Relaxed point defects in Cs2SbAs5Mg8 (P4/mmm)

Each is one defect in a periodic cell, named by the atoms that it adds and removes. Nearby atoms may have rearranged, and its site needn't be the most stable one. Unless it was free, the lattice is the bulk crystal's, which may come from another functional.

Cs in place of one Sb atom (As20Cs9Mg32Sb3, charge +4), relaxed in r2SCAN:
64
Lattice="-12.7949 0 0 0 -12.7949 0 -6.3975 -6.3975 10.9587" pbc="T T T"
Cs -12.791 -6.395 0.001
Cs -6.403 -0.006 0.001
Cs -9.643 -9.649 0.073
Cs -6.386 -6.396 0.102
Cs -9.642 -3.151 0.07
As -3.287 -12.79 2.338
As -9.624 -12.797 2.433
As -12.776 -9.555 2.382
As -6.397 -9.602 2.393
As -9.582 -6.397 2.378
As -3.179 -6.392 2.409
As -12.768 -3.242 2.376
As -6.392 -3.191 2.396
Mg -1.937 -10.857 3.213
Mg -1.927 -1.929 3.2
Mg -11.007 -14.608 3.519
Mg -11.008 -10.983 3.518
Mg -7.994 -14.44 3.741
Mg -7.995 -11.151 3.739
Mg -11.135 -7.966 3.737
Mg -7.998 -8.006 3.702
Mg -4.765 -8.022 3.715
Mg -11.131 -4.829 3.739
Mg -7.996 -4.788 3.698
Mg -4.759 -4.766 3.725
Mg -4.852 -14.413 3.762
Mg -4.857 -11.17 3.761
Mg -14.403 -7.956 3.763
Mg -14.399 -4.831 3.764
As -9.648 -15.963 5.48
As -15.919 -15.906 5.478
Cs -13.421 -12.791 5.479
Sb -6.433 -12.795 5.48
As -15.927 -9.682 5.477
As -9.649 -9.633 5.479
Sb -12.757 -6.398 5.478
Sb -6.386 -6.4 5.48
Mg -7.99 -14.444 7.219
Mg -4.847 -14.418 7.195
Mg -7.991 -11.156 7.221
Mg -4.853 -11.175 7.196
Mg -14.399 -7.961 7.193
Mg -11.131 -7.97 7.221
Mg -4.759 -8.028 7.241
Mg -14.395 -4.837 7.196
Mg -11.128 -4.834 7.223
Mg -4.757 -4.77 7.235
Mg -7.994 -8.009 7.258
Mg -7.99 -4.796 7.265
Mg -11.004 -14.614 7.438
Mg -11.004 -10.989 7.438
Mg -14.729 -10.862 7.745
Mg -14.718 -14.729 7.756
As -9.621 -12.802 8.524
As -15.97 -6.399 8.549
As -12.765 -16.043 8.585
As -6.386 -15.989 8.564
As -16.076 -12.795 8.62
As -12.772 -9.561 8.575
As -6.391 -9.606 8.566
As -9.579 -6.404 8.584
Cs -9.636 -15.938 10.886
Cs -9.647 -9.653 10.884
Cs -6.38 -6.398 10.859

Cs in place of one Sb atom (As20Cs9Mg32Sb3, charge -2), loosely relaxed in r2SCAN:
64
Lattice="-12.7949 0 0 0 -12.7949 0 -6.3975 -6.3975 10.9587" pbc="T T T"
Cs -6.298 -6.48 0.049
Cs -12.779 -6.418 0.042
Cs -9.706 -9.712 0.15
Cs -9.816 -2.968 0.443
As -3.357 -12.823 2.214
As -6.391 -9.563 2.338
As -12.757 -3.371 2.331
As -9.557 -12.756 2.402
As -9.538 -6.383 2.422
As -3.189 -6.429 2.367
As -6.434 -3.201 2.399
As -12.692 -9.615 2.457
Mg -13.797 -11.873 2.668
Mg -14.519 -14.598 3.31
Mg -11.579 -14.087 3.607
Mg -4.65 -11.052 3.648
Mg -4.814 -14.411 3.672
Mg -7.975 -11.135 3.676
Mg -14.509 -8.224 3.709
Mg -11.075 -8.042 3.729
Mg -7.959 -8.002 3.726
Mg -4.793 -7.982 3.709
Mg -14.396 -4.864 3.68
Mg -4.718 -4.735 3.677
Mg -8.102 -14.421 3.751
Mg -7.994 -4.762 3.776
Mg -11.109 -4.745 3.757
Mg -11.122 -11.27 3.933
As -15.92 -15.913 5.405
As -3.401 -9.416 5.443
As -9.578 -3.202 5.45
Sb -6.349 -12.759 5.478
As -9.5 -9.564 5.462
Sb -12.764 -6.463 5.462
Sb -6.331 -6.34 5.522
Cs -14.321 -12.147 5.748
Mg -11.162 -14.255 6.96
Mg -11.076 -11.293 7.093
Mg -8.043 -14.452 7.24
Mg -14.445 -8.134 7.186
Mg -11.082 -8.053 7.209
Mg -7.993 -8.019 7.209
Mg -14.312 -4.832 7.227
Mg -8.016 -4.759 7.194
Mg -11.083 -4.744 7.166
Mg -4.849 -14.439 7.253
Mg -8.006 -11.163 7.286
Mg -4.766 -11.075 7.297
Mg -4.688 -8.057 7.322
Mg -4.635 -4.689 7.264
Mg -14.766 -14.814 7.754
As -12.649 -15.936 8.471
As -12.636 -9.674 8.469
As -9.573 -6.387 8.531
As -6.425 -16.029 8.564
As -9.536 -12.829 8.583
Mg -14.956 -10.639 8.592
As -6.449 -9.573 8.617
As -15.895 -6.37 8.58
As -16.146 -12.907 8.762
Cs -6.272 -6.489 10.591
Cs -9.602 -15.936 10.87
Cs -9.603 -9.683 10.863
Cs -12.824 -6.463 10.909

Cs in place of one Sb atom (As20Cs9Mg32Sb3, charge -4), loosely relaxed in r2SCAN:
64
Lattice="-12.7949 0 0 0 -12.7949 0 -6.3975 -6.3975 10.9587" pbc="T T T"
Cs -6.561 -12.823 0.052
Cs -9.637 -9.695 0.108
Cs -12.742 -6.412 0.082
Cs -6.309 -6.383 0.078
Cs -9.629 -3.14 0.092
As -3.471 -12.828 2.025
As -6.437 -9.594 2.392
As -9.533 -6.427 2.418
As -3.027 -6.426 2.412
As -6.417 -3.247 2.374
As -9.651 -12.81 2.488
As -12.641 -9.683 2.467
As -12.63 -3.132 2.468
Mg -2.185 -10.647 2.7
Mg -2.159 -2.158 2.774
Mg -4.572 -8.167 3.647
Mg -4.577 -4.687 3.646
Mg -8.068 -14.489 3.707
Mg -4.843 -14.443 3.683
Mg -4.832 -11.184 3.674
Mg -8.082 -11.137 3.723
Mg -14.309 -8.087 3.834
Mg -11.048 -8.081 3.776
Mg -7.935 -8.014 3.794
Mg -14.303 -4.762 3.795
Mg -11.031 -4.752 3.765
Mg -7.927 -4.824 3.765
Mg -11.188 -11.276 4.147
Mg -11.162 -14.36 4.155
Cs -14.164 -12.789 4.878
Sb -6.178 -6.408 5.411
As -15.958 -15.944 5.544
Sb -6.377 -12.802 5.481
As -9.46 -9.479 5.536
Sb -12.699 -6.394 5.536
As -9.428 -3.335 5.474
As -15.902 -9.644 5.619
Mg -11.534 -14.104 7.091
Mg -11.417 -11.234 7.091
Mg -7.902 -4.794 7.144
Mg -8.116 -14.442 7.224
Mg -8.057 -11.138 7.246
Mg -4.657 -8.071 7.214
Mg -7.895 -7.973 7.174
Mg -4.689 -4.725 7.226
Mg -4.729 -14.436 7.292
Mg -4.693 -11.148 7.272
Mg -14.362 -8.078 7.346
Mg -11.047 -8.006 7.328
Mg -14.377 -4.735 7.332
Mg -11.046 -4.685 7.275
Mg -14.182 -11.269 7.739
Mg -14.286 -14.363 7.757
As -9.622 -12.765 8.514
As -6.402 -15.992 8.554
As -6.365 -9.585 8.555
As -15.977 -6.394 8.582
As -9.439 -6.359 8.551
As -16.133 -12.797 8.745
As -12.712 -16.157 8.756
As -12.665 -9.4 8.795
Cs -9.667 -15.777 10.603
Cs -9.587 -9.755 10.613
Cs -19.081 -6.387 10.898

Cs in place of one Sb atom (As20Cs9Mg32Sb3, charge +3, atomic moments summing to 0.2 μB), relaxed in r2SCAN:
64
Lattice="-12.7949 0 0 0 -12.7949 0 -6.3975 -6.3975 10.9587" pbc="T T T"
Cs -12.778 -6.394 0.026
Cs -6.35 -6.399 0.108
Cs -9.672 -9.728 0.153
Cs -9.676 -3.078 0.158
As -3.334 -12.792 2.275
As -9.616 -12.797 2.427
As -12.705 -9.6 2.43
As -6.375 -9.591 2.378
As -9.55 -6.4 2.382
As -3.134 -6.396 2.425
As -12.703 -3.205 2.417
As -6.37 -3.201 2.383
Mg -1.942 -10.838 3.059
Mg -1.922 -1.942 3.072
Mg -8.018 -14.447 3.709
Mg -8.018 -11.145 3.704
Mg -11.073 -8.008 3.745
Mg -7.963 -8.006 3.712
Mg -4.732 -8.027 3.73
Mg -11.07 -4.793 3.745
Mg -7.962 -4.792 3.706
Mg -4.725 -4.764 3.733
Mg -11.108 -14.429 3.769
Mg -4.86 -14.42 3.757
Mg -11.106 -11.171 3.779
Mg -4.866 -11.166 3.756
Mg -14.347 -7.974 3.771
Mg -14.345 -4.819 3.768
As -15.942 -15.933 5.478
Cs -14.161 -12.767 5.475
Sb -6.432 -12.795 5.479
As -15.959 -9.645 5.48
As -9.573 -9.601 5.48
Sb -12.704 -6.4 5.478
Sb -6.351 -6.398 5.479
As -9.576 -3.201 5.475
Mg -11.104 -14.434 7.184
Mg -8.016 -14.45 7.246
Mg -4.858 -14.422 7.202
Mg -11.103 -11.172 7.18
Mg -4.865 -11.168 7.201
Mg -14.347 -7.976 7.184
Mg -11.07 -8.009 7.214
Mg -7.961 -8.008 7.246
Mg -4.728 -8.03 7.23
Mg -14.343 -4.824 7.19
Mg -11.069 -4.795 7.215
Mg -4.724 -4.766 7.226
Mg -8.016 -11.149 7.255
Mg -7.958 -4.796 7.252
Mg -14.718 -14.743 7.893
Mg -14.739 -10.838 7.907
As -12.701 -16.003 8.54
As -9.615 -12.801 8.527
As -12.704 -9.603 8.53
As -15.928 -6.4 8.535
As -6.367 -15.999 8.575
As -6.371 -9.594 8.582
As -9.547 -6.404 8.576
As -16.129 -12.795 8.691
Cs -9.665 -15.853 10.798
Cs -9.672 -9.724 10.803
Cs -12.794 -6.41 10.935
Cs -6.353 -6.397 10.854

Cs in place of one Sb atom (As20Cs9Mg32Sb3, charge +1, atomic moments summing to 0.2 μB), relaxed in r2SCAN:
64
Lattice="-12.7949 0 0 0 -12.7949 0 -6.3975 -6.3975 10.9587" pbc="T T T"
Cs -12.768 -6.38 0.041
Cs -6.346 -6.396 0.088
Cs -9.702 -9.749 0.183
Cs -9.705 -3.061 0.186
As -3.345 -12.798 2.238
As -9.592 -12.798 2.403
As -6.395 -9.581 2.365
As -9.54 -6.401 2.405
As -3.112 -6.398 2.405
As -12.661 -3.17 2.441
As -6.391 -3.22 2.371
As -12.664 -9.63 2.45
Mg -1.984 -10.79 3.003
Mg -1.966 -1.994 3.018
Mg -8.038 -14.452 3.689
Mg -4.856 -14.44 3.723
Mg -8.036 -11.145 3.684
Mg -4.855 -11.148 3.721
Mg -4.69 -8.054 3.698
Mg -14.338 -7.996 3.748
Mg -7.953 -8.012 3.735
Mg -14.335 -4.801 3.745
Mg -7.952 -4.793 3.734
Mg -4.688 -4.745 3.704
Mg -11.053 -8.043 3.751
Mg -11.049 -4.758 3.752
Mg -11.156 -14.316 3.894
Mg -11.154 -11.284 3.897
As -15.958 -15.954 5.476
Cs -14.327 -12.776 5.481
Sb -6.406 -12.794 5.481
As -15.967 -9.627 5.487
As -9.536 -9.594 5.479
Sb -12.697 -6.399 5.476
Sb -6.302 -6.405 5.48
As -9.535 -3.213 5.473
Mg -11.157 -14.316 7.065
Mg -11.155 -11.285 7.061
Mg -4.851 -14.438 7.24
Mg -4.856 -11.144 7.238
Mg -14.34 -7.992 7.209
Mg -11.05 -8.042 7.205
Mg -7.954 -8.01 7.222
Mg -14.331 -4.801 7.21
Mg -11.05 -4.758 7.207
Mg -7.95 -4.793 7.226
Mg -8.037 -14.449 7.268
Mg -8.037 -11.148 7.274
Mg -4.687 -8.054 7.267
Mg -4.689 -4.741 7.252
Mg -14.757 -14.789 7.947
Mg -14.782 -10.779 7.957
As -12.659 -15.97 8.517
As -12.661 -9.63 8.504
As -6.391 -16.013 8.59
As -9.591 -12.8 8.554
As -6.398 -9.581 8.597
As -15.907 -6.389 8.554
As -9.538 -6.401 8.554
As -16.133 -12.792 8.72
Cs -9.656 -15.829 10.766
Cs -9.659 -9.746 10.766
Cs -12.804 -6.426 10.926
Cs -6.349 -6.396 10.874

Cs in place of one Sb atom (As20Cs9Mg32Sb3, charge -1, atomic moments summing to 0.2 μB), loosely relaxed in r2SCAN:
64
Lattice="-12.7949 0 0 0 -12.7949 0 -6.3975 -6.3975 10.9587" pbc="T T T"
Cs -12.796 -6.44 0.043
Cs -9.68 -9.695 0.141
Cs -6.275 -6.483 0.086
Cs -9.774 -3.008 0.365
As -3.353 -12.83 2.229
As -12.762 -3.4 2.31
As -9.549 -12.761 2.392
As -6.381 -9.558 2.364
As -9.54 -6.39 2.424
As -3.191 -6.442 2.403
As -6.417 -3.205 2.413
As -12.703 -9.616 2.475
Mg -13.757 -11.901 2.594
Mg -14.487 -14.6 3.294
Mg -11.553 -14.119 3.578
Mg -8.097 -14.42 3.747
Mg -4.818 -14.405 3.688
Mg -7.976 -11.142 3.68
Mg -4.668 -11.066 3.673
Mg -11.083 -8.043 3.736
Mg -7.967 -8.003 3.738
Mg -14.378 -4.884 3.693
Mg -4.733 -4.756 3.7
Mg -14.496 -8.221 3.753
Mg -4.8 -7.982 3.757
Mg -11.113 -4.755 3.755
Mg -8.005 -4.757 3.774
Mg -11.125 -11.283 3.924
As -15.904 -15.904 5.445
Sb -6.359 -12.753 5.479
As -9.518 -9.574 5.482
As -3.404 -9.408 5.523
Sb -12.762 -6.462 5.476
Sb -6.364 -6.337 5.522
As -9.596 -3.187 5.457
Cs -14.358 -12.152 5.62
Mg -11.198 -14.256 6.98
Mg -11.126 -11.302 7.112
Mg -8.046 -14.434 7.24
Mg -4.841 -14.431 7.21
Mg -14.439 -8.085 7.22
Mg -11.085 -8.039 7.205
Mg -8.001 -8.014 7.216
Mg -14.317 -4.82 7.223
Mg -11.093 -4.748 7.174
Mg -8.022 -4.746 7.201
Mg -4.679 -4.713 7.232
Mg -8.023 -11.162 7.294
Mg -4.801 -11.079 7.289
Mg -4.735 -8.011 7.307
Mg -14.638 -14.702 7.667
As -12.667 -15.969 8.516
Mg -14.859 -10.749 8.454
As -12.643 -9.635 8.515
As -9.573 -6.381 8.543
As -6.4 -16.009 8.554
As -9.552 -12.827 8.589
As -6.446 -9.567 8.624
As -15.919 -6.341 8.578
As -16.139 -12.908 8.739
Cs -6.253 -6.493 10.571
Cs -9.611 -15.936 10.884
Cs -9.611 -9.681 10.869
Cs -12.816 -6.441 10.931

Cs in place of one Sb atom (As20Cs9Mg32Sb3, charge -3, atomic moments summing to 0.3 μB), loosely relaxed in r2SCAN:
64
Lattice="-12.7949 0 0 0 -12.7949 0 -6.3975 -6.3975 10.9587" pbc="T T T"
Cs -6.506 -0.016 0.009
Cs -9.649 -9.701 0.103
Cs -12.774 -6.412 0.078
Cs -6.272 -6.388 0.133
Cs -9.657 -3.125 0.101
As -3.449 -12.843 2.071
As -9.585 -12.807 2.436
As -6.433 -9.582 2.368
As -9.555 -6.413 2.411
As -3.039 -6.421 2.408
As -6.425 -3.252 2.362
As -12.636 -9.7 2.504
As -12.636 -3.114 2.502
Mg -2.186 -10.633 2.667
Mg -2.159 -2.173 2.81
Mg -4.581 -8.161 3.637
Mg -4.593 -4.692 3.642
Mg -8.042 -14.479 3.699
Mg -4.862 -14.45 3.681
Mg -4.83 -11.163 3.668
Mg -8.04 -11.141 3.704
Mg -14.332 -8.091 3.83
Mg -11.058 -8.067 3.775
Mg -7.956 -8.015 3.763
Mg -14.312 -4.781 3.795
Mg -7.955 -4.811 3.754
Mg -11.047 -4.749 3.776
Mg -11.12 -14.308 4.086
Mg -11.119 -11.301 4.075
Cs -14.264 -12.748 4.93
Sb -6.224 -6.409 5.407
As -15.95 -15.937 5.531
Sb -6.364 -12.794 5.487
As -9.477 -9.517 5.517
Sb -12.714 -6.403 5.532
As -9.462 -3.29 5.484
As -15.937 -9.627 5.616
Mg -11.383 -11.306 7.138
Mg -8.077 -14.439 7.232
Mg -11.451 -14.157 7.157
Mg -8.045 -11.14 7.248
Mg -4.68 -8.054 7.22
Mg -7.913 -7.988 7.177
Mg -7.915 -4.792 7.16
Mg -4.696 -4.73 7.198
Mg -4.715 -14.439 7.283
Mg -4.698 -11.131 7.286
Mg -14.384 -8.084 7.325
Mg -11.045 -8.024 7.282
Mg -14.384 -4.71 7.293
Mg -11.047 -4.721 7.255
Mg -14.254 -14.292 7.861
Mg -14.207 -11.299 7.873
As -6.386 -16.001 8.549
As -9.577 -12.776 8.54
As -9.462 -6.376 8.542
As -6.377 -9.578 8.565
As -15.97 -6.375 8.563
As -12.691 -16.136 8.7
As -12.656 -9.432 8.73
As -16.168 -12.795 8.788
Cs -9.658 -15.799 10.587
Cs -9.593 -9.747 10.627
Cs -19.077 -6.398 10.907

Mg in place of one As atom (As19Cs8Mg33Sb4, charge +3), relaxed in r2SCAN:
64
Lattice="-12.7949 0 0 0 -12.7949 0 -6.3975 -6.3975 10.9587" pbc="T T T"
Cs -6.403 -6.279 0.016
Cs -9.489 -3.195 0.008
Cs -3.323 -3.194 0.018
Cs -6.397 -0.098 0.002
Mg -12.762 -9.623 0.86
As -9.591 -12.786 2.375
As -3.211 -12.789 2.363
As -6.397 -9.591 2.438
As -9.59 -6.4 2.361
As -3.208 -6.399 2.372
As -12.799 -3.198 2.441
As -6.404 -3.194 2.405
Mg -14.443 -14.431 3.72
Mg -11.156 -14.432 3.722
Mg -7.991 -11.182 3.726
Mg -4.798 -11.18 3.727
Mg -7.995 -8.001 3.728
Mg -4.799 -8.003 3.73
Mg -14.441 -4.761 3.723
Mg -11.158 -4.763 3.717
Mg -4.782 -4.755 3.747
Mg -8.02 -14.431 3.753
Mg -4.786 -14.434 3.758
Mg -14.565 -11.264 3.827
Mg -14.566 -7.927 3.831
Mg -11.026 -7.929 3.826
Mg -8.022 -4.749 3.761
Mg -11.006 -11.279 3.866
Sb -12.799 -12.734 5.444
As -15.949 -9.596 5.437
As -9.641 -9.592 5.446
Sb -12.793 -6.463 5.435
As -9.549 -15.995 5.533
As -3.25 -15.996 5.531
Sb -6.398 -12.848 5.542
Sb -6.398 -6.339 5.538
Mg -14.455 -14.416 7.206
Mg -11.137 -14.414 7.202
Mg -8.045 -11.193 7.231
Mg -4.747 -11.196 7.232
Mg -8.039 -7.999 7.232
Mg -4.748 -8.001 7.224
Mg -14.456 -4.792 7.197
Mg -11.134 -4.793 7.201
Mg -14.403 -11.161 7.294
Mg -11.188 -11.162 7.302
Mg -14.402 -8.04 7.288
Mg -11.181 -8.041 7.289
Mg -8.027 -14.418 7.387
Mg -4.765 -14.419 7.386
Mg -8.028 -4.781 7.39
Mg -4.764 -4.783 7.39
As -12.798 -16.008 8.436
As -6.39 -9.594 8.468
As -15.964 -12.78 8.595
As -9.623 -12.781 8.599
As -12.794 -9.597 8.609
As -15.964 -6.424 8.594
As -9.622 -6.422 8.597
As -6.389 -16.003 8.895
Cs -15.489 -15.984 10.877
Cs -10.087 -15.966 10.876
Cs -6.417 -12.329 10.879
Cs -6.402 -6.875 10.879

Mg in place of one Cs atom (As20Cs7Mg33Sb4, charge +1), loosely relaxed in r2SCAN:
64
Lattice="-12.7949 0 0 0 -12.7949 0 -6.3975 -6.3975 10.9587" pbc="T T T"
Cs -6.572 -12.608 -0.001
Mg -11.924 -9.621 0.005
Cs -6.575 -6.581 0
Cs -3.454 -3.204 0.001
Cs -0.103 -0.475 0.002
As -9.587 -12.817 2.385
As -3.182 -12.811 2.387
As -12.732 -9.592 2.375
As -6.348 -9.595 2.413
As -9.58 -6.365 2.392
As -3.186 -6.376 2.387
As -6.385 -3.194 2.388
As -12.775 -3.2 2.46
Mg -11.139 -14.418 3.743
Mg -8.001 -14.426 3.713
Mg -4.764 -14.426 3.707
Mg -14.429 -11.214 3.702
Mg -11.083 -11.196 3.727
Mg -8 -11.163 3.67
Mg -4.741 -11.169 3.719
Mg -14.429 -7.972 3.699
Mg -11.081 -7.988 3.724
Mg -7.995 -8.021 3.671
Mg -4.743 -8.02 3.72
Mg -11.136 -4.768 3.748
Mg -7.999 -4.756 3.718
Mg -4.764 -4.759 3.709
Mg -14.42 -14.428 3.756
Mg -14.421 -4.762 3.755
As -15.922 -9.597 5.427
As -9.584 -9.597 5.447
As -15.982 -15.994 5.51
As -9.52 -15.988 5.533
Sb -12.771 -12.772 5.47
Sb -6.38 -12.819 5.486
Sb -12.773 -6.419 5.471
Sb -6.375 -6.374 5.488
Mg -11.135 -14.42 7.24
Mg -4.684 -14.396 7.234
Mg -14.394 -11.163 7.244
Mg -11.157 -11.162 7.248
Mg -8.017 -11.162 7.205
Mg -4.735 -11.169 7.207
Mg -14.393 -8.034 7.243
Mg -11.157 -8.036 7.247
Mg -8.017 -8.033 7.203
Mg -4.732 -8.026 7.209
Mg -11.136 -4.774 7.239
Mg -4.683 -4.803 7.236
Mg -14.392 -14.425 7.286
Mg -8.029 -14.373 7.259
Mg -14.389 -4.771 7.287
Mg -8.026 -4.824 7.263
As -12.741 -15.994 8.547
As -6.37 -9.596 8.496
As -6.333 -15.998 8.592
As -15.98 -12.772 8.565
As -9.577 -12.775 8.573
As -12.779 -9.599 8.568
As -15.975 -6.424 8.568
As -9.58 -6.421 8.571
Cs -9.785 -15.989 10.956
Cs -6.484 -12.342 10.953
Cs -15.847 -9.597 10.956

One interstitial Mg atom (As40Cs16Mg65Sb8, charge +2), relaxed in r2SCAN:
129
Lattice="0 12.7949 -10.9587 12.7949 0 -10.9587 -12.7949 0 -10.9587" pbc="T T T"
Mg 1.512 11.048 -29.206
Mg -1.669 11.146 -29.183
As -3.2 9.605 -27.398
As 3.2 9.646 -27.398
Mg 3.201 12.78 -27.398
Sb 6.377 12.793 -27.398
Mg -1.653 8.002 -25.663
Mg 1.608 7.974 -25.6
Mg 1.514 11.046 -25.592
Mg 4.886 11.045 -25.59
Mg -1.667 11.145 -25.614
Mg -4.789 11.169 -25.643
As 0.005 3.193 -24.311
As -3.199 6.396 -24.319
As 3.2 6.377 -24.31
As -0.049 9.545 -24.274
As 6.449 9.543 -24.273
As -6.402 9.601 -24.311
As 9.606 12.794 -24.32
Cs -3.199 3.217 -21.919
Cs -6.379 6.397 -21.919
Cs -0.02 6.397 -21.919
Cs 3.198 9.542 -21.869
Cs -3.199 9.578 -21.919
As -0.049 3.25 -19.562
As -6.347 9.543 -19.563
As -3.199 6.398 -19.518
As 3.197 6.42 -19.528
As 0.004 9.602 -19.527
As 6.391 9.602 -19.526
Mg -4.791 1.626 -18.195
Mg -1.668 1.65 -18.224
Mg 4.879 1.75 -18.24
Mg 1.515 1.75 -18.239
Mg -8.03 4.746 -18.193
Mg -4.777 4.762 -18.216
Mg -1.653 4.792 -18.173
Mg 1.607 4.823 -18.238
Mg 4.788 4.823 -18.238
Mg 8.049 4.792 -18.174
Mg -11.188 7.976 -18.236
Mg -8.006 7.974 -18.235
Mg -4.744 8.002 -18.172
Mg -1.622 8.034 -18.216
Mg 8.018 8.034 -18.214
Mg 11.14 8.003 -18.173
Mg 1.631 8.052 -18.194
Mg 4.764 8.051 -18.194
Mg -7.91 11.046 -18.248
Mg -4.73 11.145 -18.224
Mg -1.608 11.171 -18.195
Mg 1.633 11.174 -18.209
Mg 4.762 11.174 -18.208
Mg 8.004 11.17 -18.196
Sb 0.019 -0.001 -16.441
As -3.199 3.191 -16.439
As 3.197 3.155 -16.44
Sb -6.406 6.39 -16.438
Sb 0.008 6.406 -16.441
Sb 6.387 6.405 -16.44
As -3.199 9.603 -16.439
As 3.198 9.611 -16.439
Mg -8.032 1.622 -14.67
Mg -4.79 1.624 -14.683
Mg -1.667 1.649 -14.655
Mg 8.064 1.648 -14.655
Mg -11.163 4.745 -14.685
Mg -8.029 4.744 -14.684
Mg -4.775 4.76 -14.663
Mg -1.652 4.791 -14.706
Mg 8.05 4.791 -14.705
Mg 11.173 4.761 -14.664
Mg -4.743 8.001 -14.705
Mg -1.62 8.033 -14.662
Mg 1.632 8.05 -14.685
Mg 4.766 8.05 -14.685
Mg 8.019 8.032 -14.665
Mg -4.729 11.144 -14.654
Mg -1.607 11.169 -14.683
Mg 1.635 11.172 -14.671
Mg 4.764 11.172 -14.671
Mg 1.516 1.75 -14.641
Mg 4.88 1.749 -14.639
Mg 1.609 4.822 -14.643
Mg 4.789 4.821 -14.642
Mg -8.005 7.973 -14.641
As 3.198 0 -13.668
As -3.207 0 -13.362
As -6.401 3.193 -13.351
As -3.197 6.396 -13.36
As 3.198 6.418 -13.351
As 0.006 9.601 -13.351
As -9.596 0 -13.33
As -0.047 3.249 -13.318
As 6.445 3.247 -13.317
Cs -6.345 0 -11.008
Cs -3.198 3.216 -10.96
Cs -9.597 3.253 -11.008
Cs -6.378 6.397 -10.959
Cs -0.019 6.396 -10.96
Cs 3.199 9.541 -11.01
Cs -3.199 9.578 -10.959
Cs -0.052 0.002 -10.913
Cs 6.45 0.001 -10.912
Cs 3.198 3.252 -10.912
As -3.191 0 -8.558
As 3.197 0.002 -8.59
As 9.585 0.002 -8.558
As -6.351 3.248 -8.603
As 0.003 3.195 -8.567
As 6.391 3.195 -8.568
As -3.2 6.398 -8.559
As 3.198 6.379 -8.568
As -0.051 9.546 -8.605
As -9.597 0 -8.253
Mg -4.732 1.649 -7.264
Mg -1.623 4.763 -7.255
Mg -1.61 1.627 -7.236
Mg 1.633 1.624 -7.249
Mg 4.761 1.624 -7.249
Mg 1.631 4.746 -7.235
Sb 0.014 0 -5.481
Sb 6.382 0.001 -5.481
As -3.199 3.189 -5.48
As 3.198 3.186 -5.48
Sb 0.009 6.391 -5.481
Mg -1.608 1.625 -3.724
Mg 1.634 1.622 -3.712
Cs -0.053 0.001 -0.049

One Mg vacancy (As40Cs16Mg63Sb8, charge -2), relaxed in r2SCAN:
127
Lattice="0 12.7949 -10.9587 12.7949 0 -10.9587 -12.7949 0 -10.9587" pbc="T T T"
Mg 1.649 11.345 -29.254
Mg -1.611 11.185 -29.122
Mg 1.641 8.046 -25.665
Mg -1.594 11.2 -25.691
Mg 1.613 11.191 -25.697
Mg 4.754 11.172 -25.674
Mg -1.622 8.04 -25.646
Mg -4.754 11.172 -25.647
As 0.004 3.196 -24.362
As -3.184 6.401 -24.329
As 3.201 6.399 -24.345
As -6.392 9.61 -24.328
As 0.01 9.599 -24.335
As 6.393 9.593 -24.343
As 9.591 12.788 -24.345
Cs 3.188 9.576 -21.952
Cs -3.161 3.192 -21.93
Cs 0.015 6.365 -21.914
Cs -9.602 9.632 -21.928
Cs -3.196 9.599 -21.941
Cs 0.074 0.069 -21.83
Cs 3.126 3.125 -21.831
As -0.112 3.292 -19.708
As -9.506 12.686 -19.706
As 3.184 6.321 -19.483
As -3.235 6.44 -19.549
As -6.356 9.562 -19.549
As 0.001 9.579 -19.527
As 6.391 9.579 -19.527
As 3.199 12.784 -19.524
As 9.622 12.784 -19.527
Mg -1.449 1.649 -18.297
Mg -1.631 4.775 -18.332
Mg -8.02 11.166 -18.332
Mg -4.699 1.636 -18.21
Mg 4.478 1.603 -18.226
Mg 1.601 4.482 -18.228
Mg -8.023 4.774 -18.232
Mg -4.755 4.779 -18.215
Mg 7.982 4.756 -18.222
Mg -8.018 8.042 -18.213
Mg -4.766 8.031 -18.209
Mg -1.635 8.01 -18.206
Mg 1.616 7.952 -18.215
Mg 4.754 7.985 -18.221
Mg 8.022 8.025 -18.184
Mg 11.162 8.044 -18.229
Mg -11.161 8.097 -18.209
Mg 1.63 11.138 -18.208
Mg 4.773 11.149 -18.203
Mg -4.787 11.163 -18.206
Mg -1.64 11.158 -18.224
Mg 8.043 11.164 -18.231
Mg 4.741 4.744 -18.108
Sb 0.011 0.012 -16.476
Sb 6.358 0.004 -16.471
As -3.194 3.209 -16.466
Sb -6.401 6.394 -16.457
Sb 0.004 6.359 -16.471
As -9.587 9.601 -16.466
As -3.198 9.598 -16.452
As 3.2 9.585 -16.455
Sb -0.006 12.789 -16.465
Sb 6.412 6.413 -16.421
As 9.586 9.587 -16.447
As 3.262 3.263 -16.344
Mg 1.647 1.646 -14.821
Mg -8.018 1.632 -14.703
Mg -4.748 1.64 -14.707
Mg -1.604 1.612 -14.738
Mg 8.009 1.616 -14.707
Mg 4.765 1.656 -14.694
Mg -11.163 4.776 -14.703
Mg -8.021 4.773 -14.695
Mg -4.756 4.76 -14.722
Mg -1.622 4.753 -14.715
Mg 1.656 4.765 -14.694
Mg 4.77 4.77 -14.662
Mg 8.033 4.765 -14.674
Mg 11.169 4.774 -14.706
Mg -8.034 8.038 -14.721
Mg -4.769 8.025 -14.692
Mg -1.62 8.002 -14.718
Mg 1.617 8.009 -14.707
Mg 4.766 8.033 -14.673
Mg 8.034 8.033 -14.685
Mg -4.793 11.175 -14.719
Mg -1.64 11.155 -14.695
Mg 1.626 11.157 -14.698
Mg 4.776 11.168 -14.707
As -9.597 0.002 -13.404
As -3.195 0.009 -13.377
As 3.19 0.007 -13.395
As -6.395 3.2 -13.387
As 0.008 3.189 -13.395
As -3.201 6.392 -13.384
As -0.006 9.591 -13.386
As 6.427 3.195 -13.343
As 3.196 6.426 -13.343
Cs -6.43 0.015 -10.955
Cs 0.006 0.006 -11.021
Cs 6.412 0 -10.991
Cs -3.218 3.189 -10.993
Cs 3.185 3.184 -11.007
Cs -6.435 6.361 -10.963
Cs -0.001 6.412 -10.99
Cs 6.407 6.405 -10.971
Cs -3.174 9.621 -10.977
As -3.218 0.004 -8.569
As -0.014 3.201 -8.565
As 6.414 3.193 -8.571
As -3.218 6.393 -8.568
As 3.191 6.417 -8.57
As -0.013 9.623 -8.568
As -6.478 3.186 -8.524
Mg -4.846 1.618 -7.256
Mg 1.625 1.627 -7.258
Mg 4.784 1.625 -7.26
Mg 1.623 4.786 -7.26
Mg -1.659 1.632 -7.248
Mg -1.648 4.775 -7.244
Sb 6.41 0 -5.504
As -3.211 3.201 -5.496
As 3.201 3.202 -5.514
Sb 0 6.41 -5.504
Mg 1.63 1.629 -3.757
Mg -1.638 1.625 -3.739
